Relaxed structures: amorphous Al54Mg28Si18 oxide

A learned potential made each cell by melting and quenching, and DFT then relaxed it at 0 K.

A cell of the glass, with its volume free (Al22Mg11O58Si7), relaxed in r2SCAN+rVV10:
98
Lattice="10.3209 0 0 0 10.3209 0 0 0 10.3209" pbc="T T T"
Al 9.232 2.851 0.007
O 2.859 9.107 0.032
O 7.461 7.583 0.127
O 2.477 4.255 0.201
Mg 6.949 5.456 0.173
O 5.175 4.505 0.3
Al 4.583 2.82 0.456
Al 3.75 5.477 0.622
Mg 4.5 10.018 0.862
O 8.606 1.305 1.04
O 3.629 1.496 1.244
Al 9.907 10.26 1.185
O 6.152 2.343 1.297
Mg 1.392 3.037 1.326
O 6.457 10.054 1.327
O 9.907 3.751 1.424
Al 7.423 8.565 1.537
Al 2.159 8.969 1.606
O 1.247 7.523 1.656
Si 7.118 1.16 1.814
O 7.549 4.728 1.993
O 3.886 6.426 2.041
O 8.962 9.117 2.19
O 1.03 10.196 2.165
O 3.974 3.701 2.478
Si 9.055 4.627 2.526
O 9.522 6.203 2.541
O 3.585 9.213 2.59
Mg 5.941 4.054 2.707
Al 3.404 2.088 2.905
Si 0.706 6.726 2.916
O 7 7.767 3.01
O 1.746 2.532 3.165
Al 3.445 5.214 3.342
O 7.287 1.158 3.415
O 1.687 5.543 3.351
Mg 5.157 7.395 3.435
Al 8.556 8.048 3.833
O 9.484 4.003 3.952
O 5.131 5.533 3.98
O 4.222 1.084 4.112
Mg 0.497 9.888 4.139
O 0.208 7.729 4.188
Al 0.461 2.845 4.291
Al 3.634 9.711 4.273
O 10.019 1.302 4.396
O 6.02 3.192 4.424
Al 8.334 1.016 4.84
O 4.795 8.633 4.898
O 8.72 9.525 4.947
O 3.261 4.42 5.046
Al 5.617 1.657 5.076
Al 5.059 4.325 5.333
O 2.155 9.853 5.279
O 8.374 7.052 5.359
O 1.05 3.42 5.926
Al 10.05 6.791 5.925
O 6.606 0.483 5.981
O 8.277 2.301 6.119
O 1.237 6.008 6.142
Si 2.114 4.671 6.164
O 4.776 2.536 6.483
O 5.57 5.309 6.614
Al 8.484 8.942 6.627
Mg 5.375 9.14 6.626
Mg 7.223 6.233 6.799
Mg 9.63 3.372 6.944
Al 2.272 10.123 7.027
O 9.976 8.112 7.141
O 9.033 5.446 7.253
O 3.98 0.238 7.391
O 7.045 8.255 7.425
Al 7.623 1.377 7.486
O 8.789 0.027 7.632
O 3.01 4.837 7.567
O 4.254 7.719 7.582
O 1.228 1.018 7.77
Si 4.724 1.664 7.86
Al 4.55 5.963 7.876
O 2.054 8.666 8.139
O 6.187 1.404 8.482
O 0.487 4.125 8.537
Al 10.062 0.793 8.731
O 8.869 2.202 8.668
Al 0.4 8.269 8.747
Si 9.638 5.268 8.765
O 6.093 6.185 8.818
Mg 1.916 2.6 8.919
O 3.894 2.355 9.086
Mg 1.876 5.45 9.073
Al 6.435 7.878 9.07
Si 3.539 8.264 9.055
O 0.202 6.569 9.259
O 3.405 6.599 9.539
O 5.066 8.861 9.576
O 8.558 4.584 9.74
O 10.144 9.604 9.801
O 0.503 1.872 10.2

A cell of the glass, with its volume free (Al22Mg12O59Si7), relaxed in r2SCAN+rVV10:
100
Lattice="10.3687 0 0 0 10.3687 0 0 0 10.3687" pbc="T T T"
Al 9.572 8.532 0.031
O 6.842 7.51 0.06
Mg 5.128 0.904 0.315
O 4.513 6.225 0.33
Mg 2.6 3.073 0.444
O 0.381 4.2 0.436
Si 0.759 0.527 0.486
Al 5.223 7.919 0.689
O 9.66 1.206 0.89
Al 7.63 3.143 1.254
O 7.023 4.806 1.34
O 5.884 9.613 1.34
O 6.569 1.807 1.524
O 3.715 1.752 1.552
O 9.068 8.889 1.618
O 1.65 10.263 1.645
O 3.115 4.458 1.675
Mg 7.893 0.16 1.755
Al 10.073 4.643 1.988
O 9.063 6.047 2.007
Al 4.058 5.894 2.086
O 4.463 7.756 2.311
O 9 3.293 2.41
O 1.311 2.299 2.674
Al 2.58 0.878 2.78
Al 9.205 7.618 2.812
Al 7.293 5.712 2.898
Mg 5.13 2.052 2.99
Al 5.235 9.265 2.977
Al 2.305 3.801 3.066
O 5.498 5.448 3.135
Al 9.911 1.976 3.201
O 0.872 4.8 3.261
O 7.529 7.41 3.386
O 4.129 0.157 3.497
O 8.665 0.731 3.499
O 3.073 5.783 3.834
O 0.246 7.467 3.868
O 3.47 2.973 4.13
O 6.397 9.649 4.267
O 7.858 4.923 4.411
Al 1.31 6.118 4.383
O 6.381 2.142 4.513
O 1.995 0.496 4.608
Al 4.667 5.785 4.62
Al 7.358 0.71 4.719
O 10.298 2.166 4.985
Mg 7.027 8.053 5.179
O 5.223 7.217 5.381
Mg 3.817 0.209 5.485
Si 0.803 0.907 5.634
O 10.336 5.15 5.623
Si 8.778 5.559 5.597
Si 3.736 3.27 5.716
Mg 6.763 3.592 5.725
O 4.924 4.407 5.732
O 8.703 7.187 5.848
Mg 0.275 8.089 5.753
O 1.94 6.872 5.905
O 10.337 9.96 6.026
O 7.609 0.351 6.448
O 2.435 4.086 6.377
O 4.008 1.913 6.51
Mg 0.437 3.408 6.531
O 7.944 4.954 6.855
O 1.309 1.585 7.027
Al 2.499 5.722 7.078
Al 4.935 7.576 7.05
O 4.035 9.182 7.057
O 7.094 2.69 7.536
O 6.579 7.937 7.541
O 0.117 7.963 7.732
O 4.058 6.207 7.805
Mg 8.452 7.2 7.818
Si 7.538 1.157 7.861
Mg 9.953 9.95 7.961
Mg 2.841 2.053 8.2
O 10.021 3.754 8.33
Al 7.845 4.086 8.431
O 9.072 1.227 8.462
O 1.446 5.887 8.5
Si 3.677 9.416 8.655
Si 1.155 7.5 8.864
O 6.579 0.349 8.952
O 2.48 8.367 8.973
O 8.504 8.815 9.036
O 6.272 4.9 9.069
Al 6.734 8.899 9.064
O 3.618 0.537 9.185
O 3.51 3.697 9.168
Al 4.523 5.123 9.244
O 8.654 5.743 9.239
Al 0.002 5.182 9.42
O 4.91 8.691 9.448
Al 9.835 2.43 9.649
O 0.4 9.707 9.795
O 1.255 1.814 9.903
O 8.22 3.181 9.986
O 0.288 7.113 10.201
Al 7.188 5.817 10.284

A cell of the glass, with its volume free (Al22Mg11O60Si8), relaxed in r2SCAN+rVV10:
101
Lattice="10.4394 0 0 0 10.4394 0 0 0 10.4394" pbc="T T T"
O 8.9 2.284 0.003
Al 10.102 5.815 0.094
O 8.24 4.889 0.166
O 6.159 6.732 0.183
Mg 7.344 0.33 0.417
O 3.532 0.286 0.673
O 0.159 0.234 1.139
O 9.899 7.408 1.082
O 5.904 9.385 1.066
O 5.81 1.502 1.192
Al 6.904 5.386 1.264
Al 9.122 3.422 1.415
O 5.385 4.4 1.449
Si 4.918 0.164 1.596
O 2.779 4.561 1.601
O 10.414 4.673 1.609
Al 5.716 7.732 1.643
Mg 1.997 0.106 1.81
O 8.004 0.113 2.217
O 4.047 7.592 2.198
O 7.588 3.799 2.281
Al 6.088 2.737 2.376
Si 4.165 4.401 2.531
O 6.873 6.672 2.483
Al 9.597 0.573 2.591
Al 1.319 4.884 2.72
Mg 0.08 8.002 2.83
O 9.53 2.358 2.885
O 1.613 6.574 3.006
O 1.964 9.006 3.124
O 4.85 0.003 3.186
O 4.443 2.938 3.175
Si 2.863 7.616 3.282
O 1.895 1.163 3.368
Mg 6.77 0.003 3.738
O 4.132 5.392 3.754
O 10.134 9.879 3.838
O 6.77 2.065 3.947
Al 8.285 3.055 4.022
O 1.469 3.997 4.234
O 9.403 7.416 4.233
Mg 7.585 6.433 4.281
Al 1.303 10.29 4.469
Al 1.978 2.35 4.615
O 8.03 4.616 4.804
O 3.181 7.525 4.894
O 7.429 9.109 4.967
Mg 5.169 2.514 5.094
O 5.886 6.833 5.25
Si 8.896 8.489 5.338
Al 4.74 5.551 5.427
O 0.691 1.328 5.49
O 3.341 2.061 5.678
O 8.754 2.516 5.748
O 2.534 9.895 5.753
Mg 1.513 4.985 6.043
O 5.737 4.127 6.129
Si 3.262 8.469 6.203
O 8.233 7.229 6.332
Al 7.531 4.006 6.431
Si 10.093 2.012 6.525
O 3.362 5.206 6.457
Al 6.477 7.95 6.502
O 4.757 9.085 6.5
O 9.718 9.297 6.499
Al 3.837 0.603 6.559
O 5.578 1.292 6.732
O 0.605 3.267 7.052
O 0.519 6.302 7.066
Al 9.25 6.397 7.466
O 2.608 7.923 7.562
O 7.179 9.187 7.634
O 8.429 4.906 7.663
O 9.562 1.162 7.828
Al 8.694 9.991 7.798
Mg 4.247 4.354 7.925
O 5.937 6.803 7.867
O 7.347 2.917 8.029
Si 6.063 1.92 8.202
O 3.597 0.346 8.269
Al 1.208 7.231 8.444
Mg 5.475 9.712 8.378
Al 1.014 3.252 8.776
O 4.882 2.78 8.851
Al 8.503 3.822 9.137
O 9.605 7.076 9.07
O 6.515 0.718 9.152
O 2.603 3.754 9.208
Si 5.223 6.94 9.279
Mg 2.884 9.315 9.275
O 10.229 4.275 9.421
O 4.174 5.707 9.442
O 1.069 8.778 9.441
O 1.195 1.665 9.509
O 4.538 8.377 9.474
Mg 3.307 1.79 9.579
O 9.024 9.928 9.628
Al 10.106 0.968 9.982
O 1.45 6.188 9.952
Al 9.946 8.493 10.167
Al 2.779 5.126 10.274

A cell of the glass, with its volume free (Al22Mg12O59Si7), relaxed in r2SCAN+rVV10:
100
Lattice="10.4557 0 0 0 10.4557 0 0 0 10.4557" pbc="T T T"
O 6.794 6.511 0.181
O 2.829 9.889 0.23
O 1.403 3.51 0.618
O 3.586 5.051 0.744
Al 5.892 8.047 0.743
O 8.422 9.962 0.812
Mg 10.355 4.9 0.911
Al 9.781 0.782 0.973
Al 4.933 3.921 1.003
O 9.378 6.809 1.13
O 4.227 7.835 1.212
O 6.62 1.128 1.457
O 8.58 4.17 1.508
Si 3.073 8.986 1.54
Al 7.664 5.692 1.689
O 4.194 2.573 1.798
O 1.867 7.956 1.943
Mg 2.282 2.444 2.014
O 0.205 10.005 2.022
O 6.073 4.738 2.131
Mg 3.089 6.346 2.178
Al 0.277 7.265 2.225
O 6.883 8.336 2.223
O 9.84 1.901 2.305
Al 7.113 10.136 2.308
O 0.993 5.669 2.542
O 3.493 9.906 2.762
Mg 5.602 1.944 3.047
Al 8.839 3.101 2.976
O 7.976 6.074 3.366
Si 9.974 9.828 3.438
O 9.788 8.136 3.512
Al 7.943 7.78 3.645
O 8.321 10.097 3.637
O 2.05 3.324 3.74
O 4.299 6.153 3.655
Al 5.388 4.827 3.783
O 5.869 0.024 3.961
O 7.391 2.784 3.952
Al 0.974 4.664 3.998
O 9.719 4.215 4.055
O 4.83 3.302 4.428
Al 4.07 10.124 4.379
O 0.266 10.442 4.725
Al 8.436 5.16 4.946
O 6.81 8.119 4.945
O 3.422 1.063 5.044
Al 3.207 2.739 4.966
Mg 4.914 7.29 5.077
O 6.551 5.223 5.197
Al 7.118 9.938 5.231
O 1.347 5.746 5.321
O 3.712 8.745 5.459
Al 7.101 2.873 5.729
O 8.992 6.631 5.745
O 8.776 9.402 6.084
O 7.21 1.177 6.235
Al 0.218 6.748 6.182
Si 10.327 9.835 6.2
O 8.418 3.913 6.299
O 0.824 8.458 6.299
O 4.471 5.844 6.443
O 2.558 3.335 6.472
Si 5.842 5.107 6.713
Mg 2.656 5.285 6.867
Mg 7.747 7.861 6.856
Al 2.646 8.57 6.852
O 5.872 3.513 7.012
O 6.346 9.47 6.961
O 0.231 0.307 7.433
Si 6.949 0.334 7.646
O 2.508 7.064 7.742
Mg 9.614 4.293 7.788
O 0.171 5.953 7.752
O 6.649 6.05 7.79
Al 2.06 2.717 8.05
O 2.792 9.705 8.129
O 0.261 2.764 8.273
O 8.276 0.103 8.542
Mg 4.908 2.772 8.594
Al 9.833 1.245 8.729
O 6.024 1.1 8.764
O 3.277 1.746 8.84
O 2.705 4.299 8.768
Al 1.157 6.9 8.848
O 8.298 7.593 8.783
Si 7.573 6.217 9.157
Mg 4.237 0.03 9.3
O 8.471 4.886 9.337
Al 1.574 9.865 9.402
O 0.581 8.413 9.47
O 0.409 0.579 10.022
O 5.833 3.663 10.019
O 8.672 1.799 10.138
O 5.957 9.492 10.229
Al 7.205 0.461 10.254
Si 2.304 4.612 10.298
O 1.295 5.896 10.27
Mg 9.251 8.416 10.274
Mg 7.692 3.391 10.372

A cell of the glass, with its volume free (Al22Mg11O60Si8), relaxed in r2SCAN+rVV10:
101
Lattice="10.3718 0 0 0 10.3718 0 0 0 10.3718" pbc="T T T"
Al 8.494 7.058 0.231
O 9.094 1.547 0.314
O 3.693 6.987 0.274
Si 2.498 2.568 0.736
O 5.218 4.783 0.714
O 4.025 2.03 0.865
O 2.746 4.209 0.869
O 8.181 4.041 0.993
O 0.315 4.462 1.007
O 7.048 7.845 1.034
O 6.339 2.198 1.284
O 10.281 9.198 1.296
Mg 7.041 9.865 1.281
Al 8.057 2.386 1.501
O 1.572 6.879 1.684
O 9.111 6.589 1.811
Mg 10.267 0.621 2.035
O 1.588 2.003 1.967
Al 1.626 5.122 2.007
Al 3.31 7.278 2.068
Al 0.065 7.643 2.132
O 5.376 10.243 2.101
O 8.235 0.564 2.527
Al 5.072 1.645 2.486
Al 5.001 4.825 2.48
Mg 9.364 4.722 2.555
Al 6.649 7.339 2.729
O 4.941 7.868 2.682
O 3.453 5.648 2.888
O 2.85 8.856 2.934
O 8.654 2.842 3.153
Si 4.415 9.51 3.226
O 6.426 5.606 3.267
O 3.714 0.834 3.441
O 4.709 3.378 3.469
Al 2.124 1.486 3.553
O 0.917 4.85 3.615
O 0.879 0.303 3.761
O 0.188 7.998 3.792
Si 7.972 1.511 3.876
O 6.348 1.664 4.015
O 7.42 8.08 4.064
Al 1.476 9.081 4.089
Mg 2.893 4.617 4.59
O 8.998 5.66 4.567
O 4.933 9.5 4.747
O 2.066 2.661 4.824
Al 7.307 5.408 4.89
Mg 9.105 7.737 4.951
Al 5.615 3.012 5.065
O 8.636 1.149 5.251
Al 0.213 5.196 5.334
O 7.13 3.787 5.561
Mg 6.248 8.37 5.636
O 1.955 8.581 5.627
O 1.906 5.436 6.01
O 10.299 3.52 6.107
O 4.447 4.54 6.084
Si 1.181 2.47 6.194
O 6.64 6.425 6.163
Mg 4.794 0.283 6.278
O 4.92 2.13 6.412
O 4.36 7.607 6.388
O 9.082 8.946 6.487
Al 9.365 0.271 6.56
O 0.641 0.986 6.636
Si 3.041 8.483 6.752
Mg 8.489 3.137 6.928
Al 5.05 6.054 6.86
O 10.15 6.295 6.875
O 6.286 9.79 7.135
O 2.311 2.657 7.342
Al 3.958 3.267 7.329
O 3.309 9.962 7.381
Al 1.426 6.127 7.543
O 8.562 1.379 7.813
Mg 8.968 7.515 7.822
O 2.4 7.603 8.033
Mg 1.83 0.735 8.391
O 4.722 5.965 8.563
Si 6.43 9.29 8.636
O 7.285 7.942 8.719
O 9.432 3.923 8.897
O 1.846 5.139 8.965
O 10.085 10.238 9.005
O 4.204 3.489 9.052
O 6.895 3.275 9.214
Si 8.763 0.777 9.298
O 5.039 8.913 9.405
Al 3.365 8.333 9.485
O 7.702 5.806 9.649
O 9.882 7.563 9.604
Al 0.656 4.002 9.729
O 7.331 10.333 9.661
O 1.544 2.357 9.801
Si 8.067 4.244 9.77
Al 3.631 5.153 9.8
Mg 5.895 6.836 9.883
O 2.107 9.489 9.854
Al 0.437 8.995 10.015
Al 5.448 3.106 10.32

A cell of the glass, with its volume free (Al22Mg11O58Si7), relaxed in r2SCAN+rVV10:
98
Lattice="10.5436 0 0 0 10.5436 0 0 0 10.5436" pbc="T T T"
Mg 6.67 2.822 0.111
O 8.47 9.407 0.105
Al 1.119 7.904 0.229
O 0.705 9.662 0.243
Al 5.894 6.79 0.271
O 2.333 1.106 0.482
O 8.24 3.926 0.667
O 9.779 1.485 0.844
O 5.821 8.415 0.97
Si 4.806 9.675 1.036
O 3.107 3.463 1.107
Al 9.729 3.287 1.432
O 10.457 4.96 1.614
O 5.988 5.675 1.561
Mg 0.883 0.741 1.732
Mg 7.38 9.424 1.682
O 3.394 9.487 1.731
O 5.805 0.171 1.84
O 1.246 7.193 1.779
O 5.85 2.976 1.892
Mg 4.565 4.507 1.862
Si 0.167 6.266 2.516
Mg 7.241 4.338 2.554
O 0.88 2.563 2.676
Al 2.607 2.976 2.747
Al 5.402 1.592 2.819
O 9.382 7.201 2.862
O 8.882 3.28 3.022
O 3.682 1.629 3.295
O 3.282 4.498 3.374
O 1.157 10.417 3.395
O 7.998 9.506 3.518
Mg 3.02 10.202 3.514
Al 10.131 2.583 3.931
O 0.85 5.904 4.03
Si 8.813 8.145 4.108
O 6.432 1.451 4.245
Al 2.698 5.799 4.343
O 6.578 4.581 4.398
O 9.484 1.039 4.508
Al 7.815 0.419 4.626
O 3.536 7.289 4.558
Al 0.203 10.304 4.787
O 7.744 7.279 4.872
O 9.988 8.772 5.007
O 0.459 3.339 5.244
Mg 6.082 3.03 5.415
Al 7.424 5.698 5.419
O 3.207 9.756 5.44
Al 0.324 5.137 5.603
Si 3.911 8.319 5.75
O 9.039 4.945 5.771
O 2.319 5.029 5.878
O 5.515 8.643 5.93
O 7.605 0.176 6.342
O 0.877 0.539 6.29
Al 0.683 2.288 6.648
Mg 3.089 0.635 6.871
O 4.598 3.933 6.87
O 6.627 5.799 7.009
Al 6.196 9.907 6.952
O 2.324 2.731 7.101
O 7.195 3.188 7.073
Si 3.016 4.237 7.136
O 0.352 5.906 7.2
O 3.682 7.606 7.208
Al 8.784 4.002 7.259
O 4.971 0.571 7.375
O 9.732 2.554 7.423
O 0.881 8.458 7.522
Mg 5.723 7.364 7.648
Al 6.031 4.352 7.81
Al 0.657 10.125 7.835
Mg 8.207 1.315 7.904
Si 10.482 7.259 8.002
O 8.976 7.752 8.033
O 2.722 5.226 8.431
O 6.601 8.961 8.38
O 2.178 0.086 8.517
O 9.74 0.148 8.613
O 9.159 4.767 8.776
Al 3.27 6.949 8.782
Al 5.12 1.031 9.066
Mg 0.629 4.862 9.151
Al 7.969 8.359 9.293
O 6.801 1.378 9.38
O 4.888 6.714 9.388
O 4.034 2.367 9.452
O 6.397 4.382 9.48
O 0.368 6.829 9.578
O 1.317 3.2 9.756
Al 7.953 5.113 9.95
O 2.628 8.176 9.909
O 7.556 6.828 10.149
O 4.441 10.25 10.085
Al 2.558 10.067 10.151
Al 9.719 0.058 10.348
Si 2.665 2.568 10.341
